Relaxed structures: Fm-3m SrF2(110) on Cmc21 Sr2Nb2O7(010)

3 cells of SrF2(110) on 3 of Sr2Nb2O7(010), with [1-1-2] along [10-1]; the film is strained by −1.1% and −3.0% in the plane and +1.8% along its normal. The learned potential PET-MAD placed the film on the substrate, for up to three pairs of terminations. DFT then relaxed up to 6 Å on each side of the interface, with the rest of the substrate held and the rest of the film rigid, and the same atoms of each slab alone.

The interface (54 F, 24 Nb, 84 O and 51 Sr atoms), relaxed in r2SCAN+rVV10:
213
Lattice="3.9609 5.7132 0 -7.9218 5.7132 0 0 0 57.6" pbc="T T F"
O 0.003 1.044 6.957
O -3.958 6.757 6.957
O 0.003 6.757 6.957
O -3.958 3.892 7.335
O 0.003 3.892 7.335
O -3.958 9.605 7.335
Sr -1.979 2.408 7.646
Sr -5.94 8.121 7.646
Sr -1.979 8.121 7.646
Nb -3.956 5.456 8.229
Nb 0.005 5.456 8.229
Nb -3.956 11.169 8.229
O -5.94 5.666 8.611
O -1.979 5.666 8.611
O 1.982 5.666 8.611
O 0.002 1.749 9.638
O -3.959 7.462 9.638
O 0.002 7.462 9.638
O -3.959 4.607 10.183
O 0.002 4.607 10.183
O -3.959 10.32 10.183
Nb -3.949 2.877 11.093
Nb 0.012 2.877 11.093
Nb -3.949 8.59 11.093
Sr -5.936 5.734 11.245
Sr -1.975 5.734 11.245
Sr 1.986 5.734 11.245
O -1.979 2.993 11.328
O 1.982 2.993 11.328
O -1.979 8.706 11.328
O 0 1.424 12.434
O -3.961 7.137 12.434
O 0 7.137 12.434
O -3.961 4.28 12.85
O 0 4.28 12.85
O -3.961 9.994 12.85
O -5.941 5.855 13.945
O -1.98 5.855 13.945
O 1.981 5.855 13.945
Sr -1.98 2.875 14.02
Sr 1.981 2.875 14.02
Sr -1.98 8.588 14.02
Nb 0 0.006 14.196
Nb -3.961 5.72 14.196
Nb 0 5.72 14.196
O 0 1.74 15.114
O -3.961 7.453 15.114
O 0 7.453 15.114
O -3.961 4.558 15.617
O 0 4.558 15.617
O -3.961 10.271 15.617
O -1.98 2.883 16.67
O 1.981 2.883 16.67
O -1.98 8.596 16.67
Nb 0 2.689 16.972
Nb -3.961 8.402 16.972
Nb 0 8.402 16.972
O 0 1.18 17.983
O -3.961 6.893 17.983
O 0 6.893 17.983
Sr -5.941 5.352 18.14
Sr -1.98 5.352 18.14
Sr 1.981 5.352 18.14
O -3.961 3.9 18.385
O 0 3.899 18.385
O -3.961 9.613 18.385
O -5.941 6.756 20.226
O -1.981 6.756 20.226
O 1.981 6.756 20.226
Sr 0 2.495 20.471
Sr -3.961 8.209 20.471
Sr 0 8.209 20.471
O -1.98 4.036 20.628
O 1.981 4.036 20.628
O -1.98 9.749 20.628
Nb -5.941 5.546 21.639
Nb -1.98 5.546 21.639
Nb 1.981 5.546 21.639
O 0 0.026 21.941
O -3.961 5.739 21.941
O 0 5.739 21.941
O -1.981 1.701 22.994
O -5.941 7.414 22.994
O -1.981 7.414 22.994
O -5.941 4.597 23.497
O -1.98 4.597 23.497
O 1.981 4.597 23.497
Nb -1.98 2.863 24.415
Nb 1.981 2.863 24.415
Nb -1.98 8.576 24.415
Sr 0 0.018 24.591
Sr -3.961 5.731 24.591
Sr 0 5.731 24.591
O -3.961 2.999 24.666
O 0 2.998 24.666
O -3.961 8.712 24.666
O -5.941 7.137 25.761
O -1.98 7.137 25.761
O 1.981 7.137 25.761
O -1.98 4.28 26.177
O 1.981 4.28 26.177
O -1.98 9.994 26.177
O 0.012 0.195 27.21
Sr 0.014 2.873 27.344
O -3.979 5.835 27.282
O 0.001 5.851 27.348
Sr -3.952 2.876 27.36
Sr -3.992 8.618 27.423
Nb -5.96 5.719 27.532
Nb -2.007 5.738 27.496
Nb 2.013 5.76 27.499
O -1.991 1.726 28.447
O -5.926 7.407 28.52
O -1.997 7.453 28.464
O -6.112 4.505 28.912
O -1.949 4.579 28.918
O 2.085 4.573 28.914
O -0.011 2.897 29.863
O 0.044 8.534 29.975
Nb -1.926 8.439 30.334
O -4.01 8.504 30.251
Nb -1.941 2.773 30.386
Sr 0.061 5.54 30.447
Nb -6.019 8.34 30.433
O 2.052 6.902 31.243
O -1.852 6.924 31.314
Sr -4.066 10.886 31.304
O 1.7 4.04 31.553
O -6.156 6.903 31.567
O -1.808 4.085 31.678
O -1.846 9.699 31.67
Sr -3.874 5.59 31.922
F -3.811 10.299 33.719
F -2.619 6.251 33.93
Sr -0.519 4.769 34.039
F -5.077 5.324 34.036
F 0.037 7.149 34.041
Sr -1.833 8.63 33.995
F -1.088 2.436 34.121
F 1.471 3.452 34.23
Sr -7.004 6.895 34.168
Sr -2.498 1.98 36.009
F -4.494 3.444 36.047
F -3.115 8.224 36.014
F -0.424 0.57 36.116
F -1.805 4.393 36.072
F 0.797 5.346 36.112
Sr -3.778 5.807 36.106
Sr -5.092 9.679 36.075
F -5.726 7.256 36.165
F -1.175 2.489 38.138
F -2.488 6.31 38.15
F 1.524 3.45 38.155
Sr -0.486 4.863 38.156
F -5.084 5.331 38.165
Sr -7.089 6.785 38.185
F 0.185 7.251 38.153
Sr -1.801 8.678 38.152
F -3.789 10.107 38.167
F -0.467 0.584 40.228
Sr -2.466 2.014 40.228
F -4.465 3.443 40.228
F -1.787 4.393 40.228
F 0.816 5.348 40.228
Sr -3.787 5.822 40.228
F -5.785 7.252 40.228
F -3.108 8.202 40.228
Sr -5.107 9.631 40.228
F -1.164 2.491 42.307
F 1.513 3.441 42.307
Sr -0.486 4.87 42.307
F -5.088 5.345 42.307
F -2.485 6.3 42.307
Sr -7.087 6.775 42.307
F 0.193 7.249 42.307
Sr -1.806 8.679 42.307
F -3.805 10.109 42.307
F -0.467 0.584 44.386
Sr -2.466 2.014 44.386
F -4.465 3.443 44.386
F -1.787 4.393 44.386
F 0.816 5.348 44.386
Sr -3.787 5.822 44.386
F -5.785 7.252 44.386
F -3.108 8.202 44.386
Sr -5.107 9.631 44.386
Sr -0.486 4.87 46.445
Sr -7.087 6.774 46.445
Sr -1.806 8.679 46.445
F -1.167 2.489 46.476
F 1.52 3.44 46.475
F -5.082 5.345 46.475
F -2.487 6.298 46.476
F 0.199 7.249 46.475
F -3.808 10.107 46.476
F -0.467 0.58 48.521
F -4.465 3.439 48.52
F -1.788 4.389 48.521
F 0.817 5.344 48.52
F -5.785 7.248 48.52
F -3.108 8.198 48.521
Sr -2.466 2.01 48.597
Sr -3.787 5.819 48.597
Sr -5.107 9.628 48.597
Sr -0.485 4.864 50.479
Sr -7.087 6.769 50.479
Sr -1.806 8.673 50.479
F -1.098 2.515 50.608
F 1.454 3.407 50.607
F -5.147 5.311 50.607
F -2.418 6.324 50.608
F 0.134 7.216 50.607
F -3.738 10.132 50.608

The strained slab of Fm-3m SrF2(110) alone (54 F and 27 Sr atoms), relaxed in r2SCAN+rVV10:
81
Lattice="3.9609 5.7132 0 -7.9218 5.7132 0 0 0 30.24" pbc="T T F"
F -1.108 2.519 6.821
F 1.444 3.411 6.819
F -5.158 5.315 6.817
F -2.429 6.327 6.82
F 0.124 7.22 6.819
F -3.749 10.136 6.822
Sr -0.494 4.869 6.951
Sr -7.097 6.773 6.951
Sr -1.814 8.678 6.95
Sr -2.476 2.014 8.828
Sr -3.797 5.824 8.826
Sr -5.118 9.632 8.829
F -0.477 0.585 8.907
F -4.473 3.444 8.907
F -1.797 4.394 8.908
F 0.808 5.35 8.907
F -5.794 7.252 8.907
F -3.118 8.203 8.907
F -1.179 2.493 10.955
F 1.506 3.442 10.955
Sr -0.498 4.873 10.984
F -5.096 5.346 10.956
F -2.499 6.301 10.955
Sr -7.098 6.776 10.984
F 0.185 7.252 10.955
Sr -1.817 8.681 10.984
F -3.82 10.111 10.954
F -0.48 0.587 13.042
Sr -2.479 2.017 13.043
F -4.478 3.446 13.042
F -1.8 4.396 13.042
F 0.804 5.351 13.042
Sr -3.799 5.826 13.043
F -5.798 7.255 13.042
F -3.12 8.205 13.042
Sr -5.119 9.634 13.043
F -1.177 2.494 15.121
F 1.501 3.444 15.121
Sr -0.498 4.873 15.122
F -5.101 5.348 15.121
F -2.497 6.303 15.121
Sr -7.1 6.778 15.122
F 0.181 7.253 15.121
Sr -1.818 8.682 15.122
F -3.817 10.112 15.121
F -0.48 0.587 17.2
Sr -2.479 2.017 17.201
F -4.478 3.446 17.2
F -1.8 4.396 17.2
F 0.804 5.351 17.2
Sr -3.799 5.826 17.201
F -5.798 7.255 17.2
F -3.12 8.205 17.2
Sr -5.119 9.634 17.201
F -1.179 2.492 19.29
F 1.507 3.443 19.29
Sr -0.498 4.873 19.26
F -5.094 5.348 19.29
F -2.5 6.301 19.29
Sr -7.1 6.777 19.26
F 0.187 7.252 19.29
Sr -1.818 8.682 19.26
F -3.82 10.11 19.29
F -0.48 0.584 21.336
F -4.477 3.443 21.335
F -1.8 4.392 21.336
F 0.804 5.347 21.335
F -5.797 7.251 21.335
F -3.12 8.201 21.336
Sr -2.479 2.013 21.411
Sr -3.799 5.822 21.411
Sr -5.12 9.631 21.411
Sr -0.498 4.867 23.293
Sr -7.099 6.772 23.293
Sr -1.818 8.676 23.293
F -1.11 2.518 23.423
F 1.442 3.41 23.421
F -5.16 5.315 23.421
F -2.43 6.327 23.423
F 0.122 7.219 23.421
F -3.751 10.136 23.423
